Relaxed crystal structures

LaHSe (P63/mmc), relaxed in r2SCAN+rVV10:
{"group": "P6_3/mmc", "cell": {"a": 4.108, "c": 8.028}, "sites": [["La", "2c", "1/3", "2/3", 0.25], ["H", "2d", "1/3", "2/3", 0.75], ["Se", "2a", 0, 0, 0]]}

LaHS (P63/mmc), relaxed in r2SCAN+rVV10:
{"group": "P6_3/mmc", "cell": {"a": 4.042, "c": 7.61}, "sites": [["La", "2c", "1/3", "2/3", 0.25], ["H", "2d", "1/3", "2/3", 0.75], ["S", "2a", 0, 0, 0]]}

LaH2I (P-3m1), relaxed in r2SCAN+rVV10:
{"group": "P-3m1", "cell": {"a": 4.103, "c": 11.395}, "sites": [["La", "2d", "1/3", "2/3", 0.1507], ["H", "2d", "1/3", "2/3", 0.9375], ["H", "2c", 0, 0, 0.1339], ["I", "2d", "1/3", "2/3", 0.6529]]}

LaAlH6 (R-3m), relaxed in r2SCAN+rVV10:
{"group": "R-3m", "cell": {"a": 6.495, "c": 6.288}, "sites": [["Al", "3a", 0, 0, 0], ["La", "3b", 0, 0, 0.5], ["H", "18h", 0.2155, 0.7845, 0.4922]]}

LaSeBr (Pbca), relaxed in r2SCAN+rVV10:
{"group": "Pbca", "cell": {"a": 14.118, "b": 7.394, "c": 7.226}, "sites": [["La", "8c", 0.9028, 0.0398, 0.2404], ["Br", "8c", 0.791, 0.3847, 0.355], ["Se", "8c", 0.971, 0.7595, 0.502]]}

LaSBr (P21/c), relaxed in r2SCAN+rVV10:
{"group": "P2_1/c", "cell": {"a": 7.111, "b": 7.19, "c": 6.985, "beta": 98.97}, "sites": [["La", "4e", 0.3149, 0.0334, 0.2126], ["Br", "4e", 0.0902, 0.3933, 0.2785], ["S", "4e", 0.4501, 0.7582, 0.4926]]}

LaSeBr (R-3m), relaxed in r2SCAN+rVV10:
{"group": "R-3m", "cell": {"a": 5.048, "c": 25.228}, "sites": [["La", "6c", 0, 0, 0.2599], ["Se", "6c", 0, 0, 0.3775], ["Br", "6c", 0, 0, 0.1279]]}

LaSeBr (P4/nmm), relaxed in r2SCAN+rVV10:
{"group": "P4/nmm", "origin": 2, "cell": {"a": 5.086, "c": 7.225}, "sites": [["La", "2c", 0.25, 0.25, 0.2142], ["Se", "2a", 0.75, 0.25, 0], ["Br", "2b", 0.75, 0.25, 0.5]]}
